Relaxed surfaces of ZnTiN2 (Pmc21)

Miller indices refer to the conventional cell with roughly a = 3.2 Å, b = 11.3 Å, c = 5.2 Å. A slab's termination, or an adsorbate's site, needn't be the most stable one. Unless it was free, the lattice is the bulk crystal's, which may come from another functional.

A (010) slab (8 N, 4 Ti and 4 Zn atoms), relaxed in r2SCAN+rVV10:
16
Lattice="3.284 0 0 0 5.1118 0 0 0 24.1325" pbc="T T F"
N 0 0.554 7.446
Zn 0 2.456 7.681
Ti 1.642 5.095 8.184
N 1.642 3.234 8.318
N 1.642 0.549 10.19
Zn 1.642 2.619 10.203
Ti 0 0.048 11.089
N 0 3.248 11.251
N 0 0.692 12.881
Ti 0 2.604 13.043
Zn 1.642 0.064 13.929
N 1.642 3.104 13.942
N 1.642 0.678 15.814
Ti 1.642 2.539 15.949
Zn 0 5.012 16.451
N 0 3.11 16.687
